Relaxed point defects in CaZr4O9 (C2/m)

Each is one defect in a periodic cell, named by the atoms that it adds and removes. Nearby atoms may have rearranged, and its site needn't be the most stable one. Unless it was free, the lattice is the bulk crystal's, which may come from another functional.

One interstitial H atom (Ca8HO72Zr32, charge +1), loosely relaxed in r2SCAN:
113
Lattice="-0.2296 -6.9457 6.1292 0.2296 -6.9457 -6.1292 16.3404 -5.2093 -0.0392" pbc="T T T"
Zr 9.81 -10.38 -5.497
O 2.194 -6.903 -5.342
O 12.969 -10.397 -5.157
O 5.687 -8.667 -5.104
Zr 3.625 -8.717 -4.889
O 10.589 -8.644 -4.724
O 15.79 -12.054 -4.485
H 1.819 -6.828 -4.463
Zr 13.721 -12.099 -4.266
Zr 6.431 -10.387 -3.688
O 4.311 -6.898 -3.668
Zr 6.404 -6.915 -3.677
O 4.33 -10.376 -3.623
O 9.402 -10.376 -3.295
O 9.402 -6.91 -3.284
O 2.298 -5.144 -3.3
O 2.368 -8.639 -3.232
Ca 0.143 -8.666 -3.106
Ca 16.401 -10.358 -3.022
O 7.2 -12.116 -2.906
O 14.209 -10.365 -2.882
O 7.158 -8.652 -2.903
O 14.274 -13.832 -2.81
O 12.231 -12.13 -2.581
O 12.256 -8.63 -2.573
Zr 10.162 -12.118 -2.531
Zr 10.187 -8.645 -2.519
Zr 2.877 -10.385 -1.858
Zr 2.846 -6.897 -1.802
Zr 2.842 -3.363 -1.845
O 0.806 -3.336 -1.655
O 0.839 -10.345 -1.643
O 0.794 -6.854 -1.605
O 6.005 -13.854 -1.476
O 5.972 -10.408 -1.469
O 5.988 -6.911 -1.476
Zr 12.885 -13.882 -1.238
Zr 12.954 -10.39 -1.219
Zr 12.946 -6.948 -1.238
O 10.836 -13.863 -1.094
O 10.877 -10.379 -1.095
O 10.874 -6.917 -1.082
O 3.626 -5.129 -1.051
O 3.654 -8.667 -1.021
O 3.442 -12.248 -0.903
O 8.861 -15.602 -0.774
O 8.863 -12.121 -0.774
O 8.851 -8.65 -0.791
O 8.859 -5.169 -0.789
Zr 6.808 -12.123 -0.704
Zr 6.787 -8.656 -0.714
Zr 6.795 -5.167 -0.719
O 13.896 -15.581 -0.488
O 13.925 -12.148 -0.517
O 13.969 -8.67 -0.5
O 13.986 -5.217 -0.511
Ca 15.915 -13.326 -0.211
Ca 16.096 -6.296 -0.188
Ca 0.167 -4.594 0.089
Ca 0.39 -11.585 0.158
O 2.502 -6.911 0.417
O 2.429 -10.397 0.465
O 2.388 -3.49 0.457
Zr 9.579 -10.386 0.634
Zr 9.567 -6.913 0.629
O 7.486 -13.867 0.723
Zr 9.566 -13.858 0.652
O 7.503 -10.382 0.706
O 7.489 -6.911 0.695
O 7.499 -3.43 0.71
O 12.739 -13.837 0.991
O 5.504 -12.106 1.027
O 12.723 -10.373 0.981
O 5.5 -8.665 1.035
O 12.763 -6.906 0.99
O 5.508 -5.154 1.021
Zr 3.442 -8.657 1.134
Zr 3.46 -5.186 1.136
Zr 3.472 -12.073 1.267
O 10.358 -12.122 1.408
O 10.34 -8.647 1.403
O 10.339 -5.178 1.401
O 15.567 -15.546 1.569
O 15.545 -12.037 1.578
O 15.557 -8.591 1.624
Zr 13.496 -15.581 1.804
Zr 13.491 -8.638 1.835
Zr 13.468 -12.086 1.858
Zr 6.239 -6.911 2.447
O 4.119 -10.406 2.517
Zr 6.216 -10.375 2.453
O 4.141 -6.897 2.474
O 9.167 -10.393 2.841
O 2.174 -8.656 2.813
O 9.152 -6.913 2.831
O 2.126 -5.149 2.784
Ca -0.072 -8.633 2.961
Ca 16.2 -10.375 3.072
O 6.934 -12.122 3.229
O 6.974 -8.644 3.23
O 14.056 -13.84 3.278
O 13.994 -10.364 3.257
O 12.01 -8.625 3.544
Zr 9.96 -12.121 3.614
O 12.031 -12.132 3.566
Zr 9.935 -8.651 3.604
Zr 2.647 -6.884 4.031
O 0.624 -6.865 4.423
O 5.758 -10.361 4.662
Zr 12.743 -10.401 4.924
O 10.659 -10.384 5.036
O 3.198 -8.496 5.236
Zr 6.571 -8.641 5.436

One interstitial H atom (Ca8HO72Zr32, charge -1), loosely relaxed in r2SCAN:
113
Lattice="-0.2296 -6.9457 6.1292 0.2296 -6.9457 -6.1292 16.3404 -5.2093 -0.0392" pbc="T T T"
Zr 9.799 -10.4 -5.459
O 12.911 -10.451 -5.058
O 5.729 -8.656 -5.089
Zr 3.643 -8.684 -4.994
O 10.566 -8.668 -4.675
O 15.735 -12.133 -4.429
Zr 13.704 -12.129 -4.151
Zr 6.447 -10.398 -3.668
Zr 6.425 -6.931 -3.661
O 4.385 -10.401 -3.635
O 4.356 -6.906 -3.62
O 2.27 -5.103 -3.487
O 2.392 -8.634 -3.354
O 9.38 -10.396 -3.251
O 9.396 -6.928 -3.235
Ca 0.198 -8.684 -3.106
Ca 16.396 -10.408 -3.033
O 7.192 -12.139 -2.895
O 7.192 -8.665 -2.882
O 14.171 -10.476 -2.73
O 14.32 -13.803 -2.626
O 12.172 -12.184 -2.516
Zr 10.125 -12.144 -2.484
Zr 10.137 -8.668 -2.462
O 12.21 -8.654 -2.505
Zr 2.883 -3.42 -1.959
Zr 2.958 -10.418 -1.947
Zr 2.9 -6.914 -1.898
O 0.924 -10.384 -1.742
O 0.866 -6.815 -1.664
O 0.826 -3.368 -1.686
O 6.048 -13.884 -1.464
O 6.007 -10.404 -1.461
O 6.012 -6.926 -1.464
Zr 12.927 -6.944 -1.166
Zr 12.84 -13.919 -1.147
O 3.72 -12.202 -1.13
Zr 12.891 -10.389 -1.124
O 3.662 -8.647 -1.103
O 3.66 -5.15 -1.134
O 10.79 -13.896 -1.042
O 10.826 -10.393 -1.044
O 10.857 -6.932 -1.022
O 8.847 -15.636 -0.751
O 8.858 -5.191 -0.752
Zr 6.78 -12.14 -0.699
O 8.84 -12.129 -0.736
Zr 6.758 -8.664 -0.676
O 8.835 -8.663 -0.745
Zr 6.795 -5.193 -0.702
O 13.936 -5.228 -0.457
O 13.831 -15.613 -0.397
O 13.724 -12.146 -0.378
O 13.865 -8.667 -0.42
Ca 15.818 -13.013 -0.342
Ca 16.073 -6.193 -0.198
Ca 0.381 -4.501 0.176
Ca 0.459 -11.009 0.296
O 2.667 -10.497 0.318
O 2.461 -13.91 0.389
O 2.577 -6.871 0.372
O 2.441 -3.487 0.435
O 7.505 -13.894 0.743
Zr 9.552 -13.879 0.692
O 7.48 -10.386 0.737
Zr 9.542 -10.402 0.683
O 7.484 -6.941 0.728
Zr 9.543 -6.935 0.678
O 7.506 -3.453 0.735
H 0.848 -8.97 0.768
O 5.531 -12.168 1.028
O 5.443 -8.658 1.022
O 5.53 -5.188 1.021
O 12.653 -13.873 1.083
Zr 3.472 -12.219 1.129
O 12.646 -10.355 1.086
Zr 3.338 -8.665 1.097
O 12.741 -6.918 1.109
Zr 3.477 -5.205 1.151
O 10.324 -12.139 1.449
O 10.308 -8.665 1.448
O 10.298 -5.198 1.449
O 15.45 -11.973 1.602
O 15.532 -8.608 1.652
O 15.349 -15.684 1.797
Zr 13.385 -15.623 1.91
Zr 13.42 -12.103 1.919
Zr 13.488 -8.666 1.897
O 4.13 -10.44 2.507
Zr 6.163 -10.404 2.462
O 4.133 -6.895 2.514
Zr 6.18 -6.938 2.463
O 2.098 -5.171 2.711
Ca -0.049 -8.651 2.837
O 2.212 -8.666 2.834
O 9.167 -10.408 2.884
O 9.14 -6.938 2.877
Ca 16.203 -10.408 3.138
O 6.958 -12.139 3.234
O 6.945 -8.675 3.223
O 13.97 -10.359 3.337
O 14.028 -13.802 3.362
O 11.985 -12.131 3.624
Zr 9.925 -8.668 3.647
O 11.992 -8.617 3.597
Zr 9.932 -12.134 3.66
Zr 2.662 -6.96 4.216
O 0.626 -6.948 4.374
O 5.802 -10.406 4.671
Zr 12.731 -10.419 4.998
O 10.647 -10.389 5.089
O 3.462 -8.689 5.084
Zr 6.556 -8.675 5.442

One interstitial H atom (Ca8HO72Zr32, charge +1), loosely relaxed in HSE06:
113
Lattice="-0.2296 -6.9457 6.1292 0.2296 -6.9457 -6.1292 16.3404 -5.2093 -0.0392" pbc="T T T"
Zr 9.805 -10.38 -5.503
O 2.214 -6.894 -5.312
O 12.989 -10.401 -5.173
O 5.689 -8.663 -5.097
Zr 3.635 -8.713 -4.873
O 10.565 -8.646 -4.732
O 15.773 -12.065 -4.488
H 1.815 -6.835 -4.428
Zr 13.717 -12.102 -4.275
Zr 6.433 -10.38 -3.682
O 4.325 -6.893 -3.653
Zr 6.405 -6.909 -3.673
O 4.341 -10.37 -3.611
O 9.423 -10.378 -3.298
O 9.423 -6.911 -3.29
O 2.306 -5.137 -3.279
O 2.371 -8.645 -3.223
Ca 0.14 -8.685 -3.115
Ca 16.396 -10.369 -3.018
O 7.18 -12.111 -2.904
O 14.202 -10.371 -2.894
O 7.145 -8.645 -2.901
O 14.262 -13.842 -2.832
O 12.224 -12.133 -2.594
O 12.246 -8.632 -2.591
Zr 10.164 -12.119 -2.536
Zr 10.186 -8.646 -2.525
Zr 2.873 -10.386 -1.849
Zr 2.846 -6.896 -1.788
Zr 2.842 -3.363 -1.83
O 0.85 -10.355 -1.638
O 0.81 -6.858 -1.598
O 0.82 -3.345 -1.638
O 6.032 -13.849 -1.467
O 6.004 -10.399 -1.461
O 6.018 -6.906 -1.468
Zr 12.882 -13.886 -1.255
Zr 12.936 -6.951 -1.254
Zr 12.948 -10.392 -1.232
O 10.838 -13.864 -1.1
O 10.878 -10.38 -1.101
O 10.873 -6.918 -1.089
O 3.632 -8.668 -1.006
O 3.611 -5.129 -1.037
O 3.421 -12.248 -0.891
O 8.86 -15.599 -0.781
O 8.861 -12.119 -0.78
O 8.851 -8.648 -0.797
O 8.857 -5.167 -0.795
Zr 6.813 -12.118 -0.699
Zr 6.796 -8.651 -0.709
Zr 6.802 -5.163 -0.714
O 13.868 -15.585 -0.506
O 13.904 -12.152 -0.537
O 13.932 -8.67 -0.517
O 13.96 -5.222 -0.53
Ca 15.895 -13.304 -0.215
Ca 16.079 -6.273 -0.195
Ca 0.189 -4.586 0.106
Ca 0.405 -11.575 0.161
O 2.531 -6.907 0.431
O 2.457 -10.395 0.477
O 2.424 -3.486 0.474
Zr 9.563 -13.858 0.645
Zr 9.575 -10.386 0.627
Zr 9.564 -6.913 0.624
O 7.492 -13.862 0.728
O 7.508 -10.377 0.712
O 7.496 -6.906 0.704
O 7.506 -3.423 0.717
O 12.757 -13.841 0.975
O 5.503 -12.099 1.031
O 12.741 -10.382 0.964
O 5.5 -8.659 1.039
O 12.778 -6.909 0.975
O 5.511 -5.148 1.026
Zr 3.45 -8.653 1.147
Zr 3.471 -5.182 1.15
Zr 3.476 -12.068 1.287
O 10.332 -12.122 1.401
O 10.318 -8.648 1.395
O 10.317 -5.178 1.394
O 15.553 -15.553 1.563
O 15.526 -12.048 1.576
O 15.539 -8.606 1.617
Zr 13.495 -15.584 1.791
Zr 13.465 -12.092 1.849
Zr 13.485 -8.643 1.82
O 4.128 -10.402 2.526
Zr 6.215 -10.371 2.457
O 4.147 -6.891 2.49
Zr 6.236 -6.905 2.453
O 9.187 -10.393 2.837
O 2.18 -8.658 2.825
O 9.175 -6.913 2.828
O 2.131 -5.153 2.794
Ca -0.076 -8.651 2.959
Ca 16.189 -10.389 3.078
O 6.92 -12.116 3.232
O 13.982 -10.371 3.244
O 6.954 -8.637 3.231
O 14.045 -13.848 3.263
O 12.021 -12.134 3.55
O 12 -8.628 3.528
Zr 9.958 -12.122 3.607
Zr 9.935 -8.651 3.598
Zr 2.641 -6.885 4.037
O 0.628 -6.872 4.421
O 5.789 -10.357 4.669
Zr 12.733 -10.405 4.91
O 10.659 -10.386 5.029
O 3.184 -8.493 5.251
Zr 6.578 -8.637 5.441

One interstitial H atom (Ca8HO72Zr32, atomic moments summing to 0.7 μB), relaxed in HSE06:
113
Lattice="-0.2296 -6.9457 6.1292 0.2296 -6.9457 -6.1292 16.3404 -5.2093 -0.0392" pbc="T T T"
Zr 9.804 -10.38 -5.498
O 2.092 -6.879 -5.315
O 12.982 -10.408 -5.169
O 5.722 -8.655 -5.094
Zr 3.636 -8.575 -4.916
O 10.566 -8.646 -4.73
O 15.747 -12.081 -4.457
H 1.699 -6.817 -4.431
Zr 13.707 -12.108 -4.263
Zr 6.417 -10.371 -3.674
Zr 6.408 -6.909 -3.661
O 4.35 -10.384 -3.599
O 4.326 -6.896 -3.536
O 9.43 -10.379 -3.294
O 9.428 -6.91 -3.285
O 2.278 -5.157 -3.311
O 2.349 -8.621 -3.243
Ca 0.133 -8.696 -3.104
Ca 16.38 -10.372 -2.977
O 7.184 -12.107 -2.902
O 14.185 -10.364 -2.885
O 7.159 -8.643 -2.893
O 14.256 -13.862 -2.826
O 12.222 -12.139 -2.587
O 12.236 -8.63 -2.592
Zr 10.162 -12.119 -2.529
Zr 10.183 -8.647 -2.521
Zr 2.873 -10.366 -1.892
Zr 2.858 -3.371 -1.872
Zr 2.839 -6.896 -1.797
O 0.832 -10.358 -1.641
O 0.786 -6.855 -1.573
O 0.815 -3.364 -1.629
O 6.044 -13.847 -1.465
O 6.015 -10.395 -1.453
O 6.047 -6.905 -1.452
Zr 12.878 -13.894 -1.253
Zr 12.945 -10.394 -1.22
Zr 12.931 -6.945 -1.245
O 10.837 -13.864 -1.094
O 10.88 -10.383 -1.095
O 10.871 -6.913 -1.086
O 3.622 -5.128 -1.061
O 3.383 -12.223 -0.99
O 3.637 -8.666 -1.03
O 8.865 -15.599 -0.78
O 8.868 -12.115 -0.777
O 8.862 -8.649 -0.79
O 8.868 -5.166 -0.79
Zr 6.817 -12.118 -0.69
Zr 6.804 -8.652 -0.698
Zr 6.814 -5.158 -0.711
O 13.852 -15.585 -0.496
O 13.9 -12.165 -0.531
O 13.867 -8.659 -0.492
O 13.964 -5.222 -0.532
Ca 15.899 -13.296 -0.2
Ca 16.093 -6.259 -0.175
Ca 0.502 -11.554 0.203
Ca 0.423 -4.592 0.2
O 2.486 -10.409 0.445
O 2.555 -6.895 0.414
O 2.473 -3.458 0.428
Zr 9.564 -13.858 0.648
Zr 9.573 -10.385 0.633
Zr 9.568 -6.913 0.632
O 7.506 -13.859 0.733
O 7.516 -10.371 0.719
O 7.51 -6.909 0.717
O 7.517 -3.423 0.721
O 12.748 -13.846 0.984
O 5.527 -12.104 1.028
O 12.735 -10.395 0.97
O 5.501 -8.659 1.033
O 12.76 -6.899 0.988
O 5.535 -5.145 1.02
Zr 3.442 -8.684 1.123
Zr 3.496 -5.149 1.132
Zr 3.47 -12.188 1.236
O 10.336 -12.123 1.404
O 10.324 -8.648 1.398
O 10.32 -5.178 1.4
O 15.551 -15.562 1.565
O 15.515 -12.072 1.599
O 15.547 -8.614 1.592
Zr 13.495 -15.592 1.795
Zr 13.493 -8.645 1.803
Zr 13.463 -12.101 1.854
O 4.129 -10.393 2.537
Zr 6.187 -10.376 2.46
O 4.156 -6.875 2.486
Zr 6.235 -6.905 2.46
O 2.072 -5.145 2.692
O 9.198 -10.392 2.839
O 2.148 -8.654 2.761
O 9.181 -6.914 2.835
Ca -0.083 -8.669 2.979
Ca 16.168 -10.399 3.106
O 6.928 -12.113 3.234
O 13.971 -10.364 3.241
O 6.951 -8.641 3.23
O 14.036 -13.863 3.27
O 11.994 -8.633 3.531
Zr 9.956 -12.121 3.61
O 12.018 -12.132 3.553
Zr 9.937 -8.653 3.603
Zr 2.637 -6.887 4.001
O 0.617 -6.887 4.41
O 5.793 -10.358 4.677
Zr 12.734 -10.402 4.912
O 10.662 -10.388 5.035
O 3.178 -8.501 5.154
Zr 6.58 -8.635 5.449

One interstitial H atom (Ca8HO72Zr32, charge -1), relaxed in HSE06:
113
Lattice="-0.2296 -6.9457 6.1292 0.2296 -6.9457 -6.1292 16.3404 -5.2093 -0.0392" pbc="T T T"
Zr 9.792 -10.4 -5.465
O 12.934 -10.459 -5.068
O 5.725 -8.651 -5.086
Zr 3.646 -8.68 -4.984
O 10.544 -8.669 -4.684
O 15.717 -12.153 -4.43
Zr 13.702 -12.141 -4.151
Zr 6.445 -10.392 -3.663
Zr 6.423 -6.925 -3.655
O 4.393 -10.396 -3.623
O 4.363 -6.897 -3.606
O 2.277 -5.097 -3.482
O 9.399 -10.398 -3.253
O 2.393 -8.634 -3.348
O 9.415 -6.93 -3.237
Ca 0.194 -8.705 -3.113
Ca 16.395 -10.424 -3.039
O 7.172 -12.134 -2.892
O 7.172 -8.658 -2.88
O 14.164 -10.491 -2.739
O 14.31 -13.812 -2.634
O 12.161 -12.196 -2.521
Zr 10.126 -12.146 -2.488
Zr 10.14 -8.671 -2.468
O 12.206 -8.661 -2.521
Zr 2.884 -3.421 -1.959
Zr 2.953 -10.417 -1.945
Zr 2.895 -6.912 -1.889
O 0.93 -10.394 -1.736
O 0.871 -6.815 -1.659
O 0.842 -3.381 -1.679
O 6.063 -13.879 -1.454
O 6.031 -10.397 -1.452
O 6.035 -6.921 -1.454
Zr 12.839 -13.929 -1.158
Zr 12.921 -6.953 -1.179
O 3.697 -12.195 -1.121
Zr 12.889 -10.396 -1.134
O 3.637 -8.645 -1.092
O 3.637 -5.149 -1.126
O 10.79 -13.903 -1.041
O 10.828 -10.393 -1.047
O 10.857 -6.937 -1.026
O 8.843 -15.638 -0.757
O 8.835 -8.662 -0.751
O 8.855 -5.19 -0.757
Zr 6.785 -12.135 -0.693
O 8.836 -12.128 -0.742
Zr 6.767 -8.659 -0.669
Zr 6.8 -5.189 -0.696
O 13.911 -5.239 -0.473
O 13.81 -15.626 -0.412
O 13.717 -12.155 -0.394
O 13.838 -8.674 -0.434
Ca 15.811 -12.979 -0.34
Ca 16.042 -6.151 -0.211
Ca 0.408 -4.468 0.187
Ca 0.487 -10.961 0.307
O 2.676 -10.487 0.33
O 2.494 -13.905 0.402
O 2.6 -6.869 0.384
O 2.458 -3.486 0.454
O 7.507 -13.89 0.749
Zr 9.547 -13.88 0.687
O 7.485 -10.379 0.744
Zr 9.538 -10.402 0.677
H 0.834 -8.928 0.748
O 7.489 -6.936 0.734
Zr 9.541 -6.936 0.673
O 7.508 -3.447 0.743
O 5.531 -12.164 1.03
O 5.445 -8.651 1.024
O 5.529 -5.182 1.023
O 12.681 -13.883 1.071
Zr 3.475 -12.215 1.14
O 12.667 -10.368 1.071
Zr 3.345 -8.659 1.104
O 12.758 -6.93 1.101
Zr 3.48 -5.202 1.164
O 10.302 -12.14 1.441
O 10.29 -8.667 1.44
O 10.279 -5.198 1.442
O 15.441 -11.98 1.602
O 15.519 -8.621 1.649
O 15.353 -15.694 1.794
Zr 13.391 -15.632 1.898
Zr 13.424 -12.112 1.915
Zr 13.486 -8.677 1.889
O 4.141 -10.436 2.514
Zr 6.165 -10.398 2.467
O 4.141 -6.886 2.527
Zr 6.18 -6.932 2.467
O 2.103 -5.168 2.719
Ca -0.041 -8.664 2.84
O 2.22 -8.667 2.838
O 9.184 -10.409 2.881
O 9.161 -6.94 2.874
Ca 16.199 -10.424 3.147
O 6.939 -12.132 3.238
O 6.925 -8.667 3.228
O 13.961 -10.371 3.329
O 14.021 -13.809 3.353
O 11.975 -12.137 3.611
Zr 9.926 -8.669 3.644
O 11.983 -8.621 3.587
Zr 9.932 -12.136 3.655
Zr 2.666 -6.959 4.226
O 0.638 -6.956 4.381
O 5.821 -10.4 4.679
Zr 12.725 -10.428 4.989
O 10.647 -10.392 5.086
O 3.438 -8.691 5.096
Zr 6.561 -8.67 5.449

One interstitial Cl atom (Ca8ClO72Zr32, charge -1), loosely relaxed in r2SCAN:
113
Lattice="-0.2296 -6.9457 6.1292 0.2296 -6.9457 -6.1292 16.3404 -5.2093 -0.0392" pbc="T T T"
Zr 9.782 -10.411 -5.432
O 5.748 -8.682 -5.106
Zr 3.651 -8.695 -4.987
O 12.994 -10.55 -4.914
O 10.605 -8.704 -4.641
O 15.77 -12.198 -4.298
Zr 13.778 -12.169 -3.951
O 4.407 -10.42 -3.657
Zr 6.461 -10.414 -3.665
O 4.384 -6.951 -3.676
Zr 6.427 -6.942 -3.68
O 2.412 -8.648 -3.357
O 2.448 -5.119 -3.427
O 9.387 -10.393 -3.223
O 9.478 -6.937 -3.197
Ca 0.236 -5.151 -3.173
O 7.248 -12.138 -2.885
Ca 0.295 -8.734 -2.9
O 7.211 -8.667 -2.894
Zr 10.097 -12.16 -2.477
O 12.139 -12.218 -2.505
O 14.374 -13.785 -2.373
O 12.256 -8.769 -2.447
Zr 10.162 -8.699 -2.427
O 14.415 -10.744 -2.293
Zr 2.953 -3.401 -2.036
Zr 3.016 -10.486 -1.92
Zr 3.004 -6.866 -1.895
O 1.032 -10.631 -1.84
O 0.885 -3.317 -1.812
O 1.009 -6.632 -1.69
O 6.123 -13.9 -1.462
O 6.03 -10.42 -1.471
O 5.999 -6.934 -1.479
O 3.766 -12.297 -1.159
O 3.743 -8.685 -1.154
Zr 12.707 -13.951 -1.094
O 10.694 -13.908 -1.061
Zr 13.045 -6.927 -1.092
O 3.781 -5.074 -1.129
O 10.814 -10.384 -0.998
Zr 12.869 -10.301 -0.996
O 10.972 -6.934 -0.972
O 8.858 -8.642 -0.753
O 8.871 -5.223 -0.755
O 8.865 -15.668 -0.711
Ca 15.424 -12.253 -0.741
Zr 6.795 -12.147 -0.687
O 8.858 -12.13 -0.695
Zr 6.776 -8.666 -0.703
Zr 6.795 -5.213 -0.709
O 14.051 -5.24 -0.48
Ca 15.794 -16.196 -0.37
O 13.938 -8.632 -0.375
O 13.602 -15.63 -0.268
O 13.304 -12.163 -0.237
Ca 0.336 -4.243 0.05
Ca 0.107 -0.807 0.02
Cl 0.648 -8.777 0.247
O 2.8 -10.512 0.282
O 2.806 -6.884 0.297
O 2.365 -13.951 0.399
O 2.42 -3.476 0.425
Zr 9.584 -13.889 0.741
O 7.503 -10.402 0.727
Zr 9.539 -10.42 0.703
O 7.506 -6.941 0.698
Zr 9.554 -6.941 0.675
O 7.517 -3.474 0.743
O 7.551 -13.905 0.777
O 5.535 -12.183 1.016
Zr 3.465 -8.701 1.041
O 5.544 -8.673 1.012
O 5.585 -5.192 1.037
O 12.42 -13.928 1.12
Zr 3.448 -12.242 1.068
Zr 3.526 -5.196 1.105
O 12.698 -10.258 1.231
O 12.854 -6.903 1.244
O 10.392 -12.13 1.479
O 15.205 -11.928 1.544
O 10.283 -8.677 1.463
O 10.28 -5.205 1.463
O 15.584 -8.542 1.725
O 15.222 -15.782 1.77
Zr 13.27 -15.587 1.925
Zr 13.246 -12.184 1.9
Zr 13.575 -8.641 2.064
O 4.204 -10.379 2.495
Zr 6.216 -10.412 2.461
O 4.226 -6.942 2.505
Zr 6.251 -6.948 2.468
O 2.18 -5.304 2.647
Ca 16.226 -13.883 2.746
O 2.224 -8.67 2.723
O 9.166 -10.44 2.907
O 9.118 -6.944 2.86
Ca -0.05 -5.303 2.981
O 6.982 -12.166 3.225
O 7.025 -8.692 3.224
O 13.919 -13.85 3.267
Zr 9.875 -8.671 3.647
O 11.948 -8.601 3.623
Zr 9.944 -12.131 3.705
O 12.021 -12.047 3.676
O 14.16 -10.084 3.686
Zr 2.676 -6.99 4.085
O 0.627 -7.01 4.254
O 5.854 -10.41 4.659
Zr 12.7 -10.506 5.082
O 10.637 -10.416 5.139
O 3.475 -8.673 5.056
Zr 6.579 -8.691 5.454

One interstitial Cl atom (Ca8ClO72Zr32, charge +1), relaxed in r2SCAN:
113
Lattice="-0.2296 -6.9457 6.1292 0.2296 -6.9457 -6.1292 16.3404 -5.2093 -0.0392" pbc="T T T"
Zr 9.744 -10.35 -5.477
O 12.915 -10.373 -5.197
O 5.689 -8.602 -5.06
Zr 3.605 -8.621 -4.944
O 10.514 -8.629 -4.714
O 15.75 -12.035 -4.5
Zr 13.653 -12.077 -4.308
Zr 6.409 -6.896 -3.668
O 4.364 -10.38 -3.584
Zr 6.437 -10.352 -3.632
O 4.331 -6.864 -3.594
O 9.324 -10.36 -3.306
O 2.35 -8.657 -3.296
O 9.405 -6.842 -3.349
O 2.302 -5.119 -3.29
Ca 16.437 -13.814 -3.053
O 14.181 -13.853 -2.931
O 7.206 -12.088 -2.852
Ca 16.401 -10.399 -2.916
O 14.17 -10.303 -2.936
O 7.202 -8.603 -2.879
O 12.155 -12.076 -2.704
Zr 10.122 -12.1 -2.558
O 12.172 -8.575 -2.619
Zr 10.095 -8.62 -2.543
Zr 2.885 -10.37 -1.939
Zr 2.958 -6.877 -1.852
Zr 2.841 -3.391 -1.857
O 0.928 -6.914 -1.581
O 0.782 -3.35 -1.568
O 0.816 -10.327 -1.55
O 5.939 -6.904 -1.45
O 6.034 -13.829 -1.43
O 6.012 -10.359 -1.44
Zr 12.875 -13.952 -1.321
Zr 12.85 -10.252 -1.329
Zr 12.843 -6.907 -1.27
O 10.813 -13.873 -1.17
O 10.794 -10.326 -1.177
O 10.768 -6.933 -1.076
O 3.571 -12.079 -0.988
O 3.585 -8.689 -0.976
O 3.666 -5.122 -1.016
O 8.832 -15.557 -0.755
O 8.824 -8.65 -0.761
Zr 6.808 -12.093 -0.661
O 8.878 -12.108 -0.726
O 13.518 -12.092 -0.66
Zr 6.777 -8.627 -0.673
Zr 6.702 -5.169 -0.663
O 8.777 -5.147 -0.721
O 13.883 -15.635 -0.552
O 13.915 -5.214 -0.555
O 13.894 -8.564 -0.547
Ca 15.937 -6.474 -0.103
Ca 0.766 -8.508 0.1
Ca 0.393 -11.799 0.25
Ca 0.491 -4.665 0.291
O 2.423 -13.799 0.484
Cl 15.058 -12.03 0.537
O 2.608 -6.927 0.465
O 2.472 -3.47 0.479
Zr 9.576 -13.849 0.602
O 2.362 -10.353 0.585
Zr 9.583 -10.356 0.603
O 7.501 -13.834 0.74
O 7.513 -10.384 0.73
O 7.453 -6.908 0.717
Zr 9.512 -6.906 0.661
O 7.445 -3.394 0.731
O 12.598 -13.922 0.882
O 12.553 -10.261 0.868
O 12.671 -6.879 0.942
O 5.503 -12.093 1.069
O 5.538 -8.655 1.093
O 5.518 -5.174 1.099
Zr 3.436 -12.091 1.234
Zr 3.478 -5.2 1.242
O 10.576 -12.098 1.333
Zr 3.518 -8.653 1.289
O 10.28 -8.629 1.427
O 10.266 -5.158 1.392
O 15.598 -15.552 1.587
O 15.536 -8.588 1.608
O 0.121 -6.77 1.624
Zr 13.537 -15.563 1.733
Zr 12.727 -12.088 1.831
Zr 13.466 -8.618 1.757
Zr 6.231 -10.379 2.494
Zr 6.23 -6.892 2.526
O 4.146 -10.364 2.569
O 4.144 -6.9 2.602
O 9.153 -10.411 2.796
O 9.09 -6.9 2.836
O 2.066 -5.127 2.821
O 2.098 -8.611 2.854
Ca 16.171 -13.84 3.045
O 13.885 -13.728 3.127
O 13.836 -10.506 3.098
Ca 16.097 -10.331 3.203
O 7.001 -12.128 3.264
O 6.979 -8.646 3.274
O 11.963 -8.675 3.51
Zr 9.882 -8.639 3.603
Zr 9.721 -12.1 3.719
O 11.804 -12.119 3.657
Zr 2.56 -6.877 4.313
O 0.497 -6.844 4.6
O 5.776 -10.372 4.678
Zr 12.673 -10.393 4.891
O 10.575 -10.333 5.052
O 3.363 -8.604 5.131
Zr 6.538 -8.63 5.472
